Relaxed structures from a DFT study of the (107)[010] symmetric tilt grain boundary in C11b WSi2

They can include metastable forms and reference structures, such as a clean host or a free molecule. Learned potentials proposed many of the starting structures, and made any amorphous part.

One form of the boundary (52 Si and 26 W atoms), relaxed in r2SCAN:
78
Lattice="3.2116 0 0 -1.6058 11.8985 0 0 0 28.0488" pbc="T T T"
Si 1.606 2.304 0.138
W 1.606 9.247 0.465
Si 0 4.254 0.841
Si 0 11.183 1.193
W 1.606 6.202 1.485
Si 0 1.233 1.941
Si 0 8.147 2.191
W 1.606 3.158 2.597
Si 1.606 10.088 2.933
Si 0 5.109 3.249
W 1.606 0.145 3.745
Si 1.606 7.055 3.913
Si 0 2.085 4.425
W 0 8.96 4.621
Si 1.606 4.026 5.031
Si 1.606 10.876 5.34
W 0 6.007 5.63
Si 1.606 7.862 6.301
Si 1.606 1.084 6.358
W 0 3.057 6.853
Si 1.606 4.947 7.331
Si 1.606 10.338 7.553
W 0 8.344 8.181
Si 0 1.215 8.538
Si 1.606 6.5 8.954
W 0 11.29 9.282
Si 0 4.29 9.524
Si 1.606 9.378 9.967
W 1.606 2.388 10.303
Si 0 7.417 10.658
Si 0 0.501 11.007
W 1.606 5.46 11.288
Si 0 10.449 11.73
Si 0 3.494 11.993
W 1.606 8.499 12.41
Si 1.606 1.572 12.745
Si 0 6.547 13.068
W 1.606 11.53 13.477
Si 1.606 4.594 13.776
Si 0 9.595 14.163
W 0 2.651 14.49
Si 1.606 7.644 14.865
Si 1.606 0.716 15.218
W 0 5.697 15.51
Si 1.606 10.666 15.965
Si 1.606 3.752 16.216
W 0 8.74 16.621
Si 0 1.811 16.958
Si 1.606 6.789 17.273
W 0 11.753 17.769
Si 0 4.843 17.938
Si 1.606 9.814 18.449
W 1.606 2.939 18.646
Si 0 7.873 19.055
Si 0 1.022 19.364
W 1.606 5.892 19.654
Si 0 4.036 20.326
Si 0 10.815 20.383
W 1.606 8.841 20.877
Si 0 6.951 21.356
Si 0 1.561 21.577
W 1.606 3.555 22.206
Si 1.606 10.684 22.562
Si 0 5.399 22.978
W 1.606 0.608 23.307
Si 1.606 7.608 23.549
Si 0 2.521 23.992
W 0 9.511 24.327
Si 1.606 4.481 24.683
Si 1.606 11.397 25.031
W 0 6.439 25.312
Si 1.606 1.449 25.754
Si 1.606 8.405 26.018
W 0 3.4 26.435
Si 0 10.326 26.77
Si 1.606 5.351 27.092
W 0 0.369 27.501
Si 0 7.304 27.8

One form of the boundary (52 Si and 26 W atoms), relaxed in r2SCAN:
78
Lattice="3.2116 0 0 -1.6058 11.8985 0 0 0 28.7165" pbc="T T T"
Si 1.606 2.347 0.12
W 1.606 9.266 0.55
Si 0 4.297 0.827
Si 0 11.204 1.228
W 1.606 6.224 1.547
Si 0 1.26 1.934
Si 0 8.166 2.26
W 1.606 3.202 2.593
Si 1.606 10.102 3.002
Si 0 5.16 3.275
W 1.606 0.159 3.775
Si 1.606 7.09 4.006
Si 0 2.141 4.348
W 0 8.992 4.709
Si 1.606 4.102 5.028
Si 1.606 10.882 5.49
W 0 6.03 5.721
Si 1.606 1.173 6.097
Si 1.606 7.923 6.464
W 0 3.066 6.801
Si 1.606 4.977 7.448
Si 1.606 10.46 7.821
Si 1.606 1.674 8.408
W 0 8.336 8.413
Si 1.606 6.433 9.222
Si 0 3.438 9.297
W 0 11.282 9.609
Si 1.606 9.38 10.235
W 1.606 2.362 10.81
Si 0 7.35 10.911
Si 0 0.473 11.314
W 1.606 5.496 11.7
Si 0 10.434 12.037
Si 0 3.562 12.36
W 1.606 8.476 12.722
Si 1.606 1.541 13.163
Si 0 6.514 13.397
W 1.606 11.489 13.845
Si 1.606 4.578 14.147
Si 0 9.551 14.478
W 0 2.632 14.908
Si 1.606 7.602 15.185
Si 1.606 0.694 15.586
W 0 5.674 15.905
Si 1.606 10.638 16.292
Si 1.606 3.733 16.619
W 0 8.696 16.952
Si 0 1.797 17.36
Si 1.606 6.738 17.633
W 0 11.74 18.133
Si 0 4.808 18.364
Si 1.606 9.757 18.706
W 1.606 2.906 19.068
Si 0 7.797 19.386
Si 0 1.017 19.848
W 1.606 5.869 20.08
Si 0 10.726 20.455
Si 0 3.976 20.822
W 1.606 8.832 21.16
Si 0 6.921 21.806
Si 0 1.438 22.179
W 1.606 3.563 22.771
Si 0 10.225 22.766
Si 0 5.465 23.58
Si 1.606 8.46 23.655
W 1.606 0.617 23.967
Si 0 2.519 24.594
W 0 9.537 25.169
Si 1.606 4.548 25.269
Si 1.606 11.426 25.672
W 0 6.402 26.058
Si 1.606 1.464 26.395
Si 1.606 8.336 26.719
W 0 3.422 27.08
Si 0 10.357 27.521
Si 1.606 5.385 27.756
W 0 0.409 28.203
Si 0 7.321 28.505

One form of the boundary (44 Si and 22 W atoms), relaxed in r2SCAN:
66
Lattice="3.2116 0 0 -1.6058 11.8985 0 0 0 24.3289" pbc="T T T"
W 1.606 5.025 0.166
Si 0 0.015 0.528
Si 0 6.98 0.88
W 1.606 2.008 1.19
Si 1.606 8.928 1.695
Si 0 3.943 1.897
W 0 10.862 2.274
Si 1.606 5.886 2.65
Si 0 1.018 2.871
W 0 7.742 3.32
Si 1.606 2.866 3.714
W 0 4.741 4.406
Si 1.606 11.179 4.384
Si 1.606 6.831 5.089
Si 0 9.56 5.112
W 0 1.793 5.329
Si 1.606 0.097 6.219
Si 0 5.678 6.585
W 1.606 3.658 6.979
Si 0 8.784 7.426
Si 0 1.74 7.784
W 1.606 6.714 8.106
Si 0 11.45 8.465
Si 0 4.7 8.816
W 1.606 9.647 9.249
Si 1.606 2.766 9.483
Si 0 7.742 9.877
W 0 0.823 10.155
Si 1.606 5.797 10.577
Si 0 10.774 10.928
W 0 3.852 11.262
Si 1.606 8.803 11.619
Si 1.606 1.921 11.984
W 0 6.873 12.331
Si 1.606 11.883 12.692
Si 1.606 4.918 13.045
W 0 9.89 13.355
Si 0 2.971 13.86
Si 1.606 7.956 14.062
W 1.606 1.036 14.438
Si 0 6.013 14.814
Si 1.606 10.88 15.036
W 1.606 4.156 15.484
Si 0 9.033 15.879
Si 0 0.719 16.548
W 1.606 7.158 16.57
Si 1.606 2.338 17.277
Si 0 5.068 17.253
W 1.606 10.106 17.494
Si 0 11.802 18.384
Si 1.606 6.22 18.75
W 0 8.24 19.143
Si 1.606 3.115 19.59
Si 1.606 10.159 19.949
W 0 5.184 20.271
Si 1.606 0.448 20.63
Si 1.606 7.199 20.98
W 0 2.252 21.413
Si 0 9.132 21.648
Si 1.606 4.157 22.042
W 1.606 11.075 22.32
Si 0 6.102 22.742
Si 1.606 1.125 23.092
W 1.606 8.046 23.426
Si 0 3.095 23.784
Si 0 9.977 24.149

One form of the boundary (100 Si and 50 W atoms), relaxed in r2SCAN:
150
Lattice="6.4232 0 0 -1.6058 11.8985 0 0 0 27.1628" pbc="T T T"
Si 1.608 0.802 0.122
Si 4.819 0.802 0.122
W 1.608 7.733 0.525
W 4.818 7.732 0.522
Si 3.213 2.749 0.858
Si 0.001 2.751 0.866
Si 0 9.675 1.219
Si 3.215 9.676 1.219
W 1.601 4.698 1.575
W 4.824 4.697 1.574
Si 1.608 11.604 1.913
Si 4.818 11.616 1.922
Si 0 6.63 2.308
Si 3.213 6.63 2.307
W 1.624 1.657 2.582
W 4.803 1.657 2.581
Si 1.606 8.571 3.022
Si 4.82 8.576 3.023
Si 0.002 3.574 3.324
Si 3.212 3.616 3.293
W 0.003 10.513 3.678
W 3.212 10.512 3.679
Si 1.6 5.604 4.126
Si 4.824 5.601 4.124
Si 0.001 0.527 4.327
Si 3.212 0.534 4.323
W -0.005 7.563 4.72
W 3.217 7.566 4.716
Si 1.647 2.492 5.084
Si 4.776 2.491 5.083
Si 1.598 9.388 5.513
Si 4.827 9.411 5.549
W 3.212 4.396 5.717
W 0 4.368 5.765
Si 0.223 11.678 6.216
Si 2.97 11.705 6.224
W 0.002 1.375 6.611
Si -0.01 6.709 7.062
Si 3.22 6.735 7.054
Si 1.642 4.837 7.56
Si 4.78 4.829 7.561
W 0.019 9.552 7.668
W 3.189 9.562 7.659
Si 3.209 2.82 7.961
Si 0 3.095 8.191
Si 1.609 7.841 8.551
Si 4.812 7.861 8.559
W 1.609 0.889 8.763
W 4.811 0.889 8.762
Si 1.605 10.836 9.308
Si 4.816 10.843 9.318
Si -0.004 5.885 9.374
Si 3.214 5.879 9.361
W 1.622 3.971 9.915
W 4.799 3.966 9.916
Si 0.002 8.952 10.219
Si 3.207 8.953 10.217
Si -0.001 1.942 10.512
Si 3.21 1.979 10.516
W 1.606 6.984 10.974
W 4.815 6.98 10.976
Si 1.603 0.034 11.223
Si 4.817 0.034 11.223
Si -0.001 5.02 11.701
Si 3.211 5.041 11.714
W 1.605 10.006 11.936
W 4.816 10.002 11.931
Si 1.605 3.06 12.362
Si 4.816 3.06 12.363
Si -0.003 8.083 12.7
Si 3.212 8.084 12.702
W -0.001 1.135 13.018
W 3.21 1.129 13.019
Si 1.602 6.118 13.449
Si 4.819 6.116 13.446
Si -0.001 11.097 13.703
Si 3.21 11.097 13.703
W 0 4.167 14.103
W 3.209 4.166 14.107
Si 1.604 9.15 14.44
Si 4.816 9.148 14.448
Si 1.603 2.223 14.801
Si 4.818 2.224 14.8
W -0.007 7.201 15.156
W 3.216 7.2 15.157
Si -0.001 0.282 15.503
Si 3.21 0.294 15.495
Si 1.604 5.269 15.888
Si 4.817 5.269 15.889
W 0.015 10.242 16.162
W 3.193 10.242 16.163
Si -0.003 3.322 16.604
Si 3.212 3.327 16.604
Si 1.605 8.282 16.874
Si 4.815 8.325 16.905
W 1.605 1.386 17.26
W 4.815 1.386 17.259
Si -0.007 6.298 17.705
Si 3.218 6.295 17.708
Si 1.605 11.365 17.905
Si 4.817 11.372 17.908
W 1.6 4.332 18.298
W 4.822 4.335 18.302
Si 0.041 9.408 18.665
Si 3.17 9.406 18.665
Si -0.009 2.488 19.131
Si 3.219 2.511 19.094
W 1.606 7.502 19.299
W 4.817 7.53 19.347
Si 1.847 0.193 19.806
Si 4.595 0.221 19.797
W 4.816 10.523 20.193
Si 1.597 5.163 20.635
Si 4.827 5.19 20.644
Si 0.037 7.069 21.143
Si 3.176 7.062 21.141
W 1.629 2.336 21.24
W 4.798 2.346 21.249
Si 1.608 9.079 21.542
Si 4.817 8.804 21.772
Si 0.005 4.037 22.14
Si 3.209 4.058 22.132
W 0.007 11.009 22.344
W 3.208 11.009 22.344
Si 0.001 1.055 22.899
Si 3.213 1.063 22.889
Si 1.604 6.02 22.943
Si 4.821 6.014 22.955
W 0.018 7.933 23.498
W 3.196 7.928 23.496
Si 1.61 2.946 23.798
Si 4.816 2.946 23.801
Si 1.608 9.919 24.098
Si 4.818 9.957 24.094
W 0.002 4.919 24.558
W 3.211 4.915 24.556
Si 0 11.864 24.804
Si 3.215 11.865 24.804
Si 1.607 6.858 25.296
Si 4.819 6.879 25.282
W 0.002 1.897 25.513
W 3.213 1.893 25.518
Si 0.001 8.839 25.944
Si 3.213 8.838 25.943
Si 1.605 3.815 26.284
Si 4.82 3.816 26.282
W 1.607 10.77 26.601
W 4.819 10.764 26.6
Si -0.001 5.783 27.028
Si 3.215 5.78 27.031

The cleaved cell (52 Si and 26 W atoms), relaxed in r2SCAN:
78
Lattice="3.2116 0 0 -1.6058 11.8985 0 0 0 41.0488" pbc="T T F"
Si 1.609 10.114 6.598
W 0.003 8.304 7.321
Si 0.003 1.304 7.61
Si 1.609 6.405 7.886
W 0.003 11.286 8.266
Si 0.003 4.376 8.539
Si 1.609 9.345 8.987
W 1.609 2.425 9.308
Si 0.003 7.409 9.65
Si 0.003 0.497 9.99
W 1.609 5.471 10.328
Si 0.003 10.461 10.711
Si 0.003 3.524 11.006
W 1.609 8.523 11.435
Si 1.609 1.589 11.739
Si 0.003 6.572 12.081
W 1.609 11.543 12.478
Si 1.609 4.608 12.787
Si 0.003 9.604 13.168
W 0.003 2.657 13.5
Si 1.609 7.654 13.874
Si 1.609 0.718 14.216
W 0.003 5.704 14.532
Si 1.609 10.674 14.97
Si 1.609 3.756 15.225
W 0.003 8.752 15.64
Si 0.003 1.816 15.964
Si 1.609 6.797 16.285
W 0.003 11.758 16.78
Si 0.003 4.847 16.947
Si 1.609 9.817 17.46
W 1.609 2.942 17.66
Si 0.003 7.878 18.068
Si 0.003 1.024 18.371
W 1.609 5.899 18.669
Si 0.003 4.045 19.334
Si 0.003 10.823 19.401
W 1.609 8.844 19.897
Si 0.003 6.952 20.368
Si 0.003 1.573 20.581
W 1.609 3.566 21.213
Si 1.609 10.69 21.572
Si 0.003 5.405 21.995
W 1.609 0.615 22.305
Si 1.609 7.61 22.569
Si 0.003 2.528 22.997
W 0.003 9.512 23.331
Si 1.609 4.488 23.695
Si 1.609 11.399 24.036
W 0.003 6.446 24.329
Si 1.609 1.455 24.754
Si 1.609 8.411 25.036
W 0.003 3.414 25.436
Si 0.003 10.325 25.781
Si 1.609 5.365 26.114
W 0.003 0.373 26.485
Si 0.003 7.313 26.836
Si 1.609 2.314 27.18
W 1.609 9.244 27.532
Si 0.003 4.277 27.898
Si 0.003 11.178 28.243
W 1.609 6.221 28.579
Si 0.003 1.241 28.959
Si 0.003 8.171 29.302
W 1.609 3.191 29.616
Si 1.609 10.1 30.03
Si 0.003 5.137 30.342
W 1.609 0.147 30.709
Si 1.609 7.074 31.058
Si 0.003 2.08 31.398
W 0.003 9.003 31.733
Si 1.609 4.019 32.063
Si 1.609 10.95 32.501
W 0.003 5.962 32.785
Si 1.609 1.074 33.159
Si 1.609 7.886 33.433
W 0.003 2.975 33.726
Si 1.609 4.785 34.451
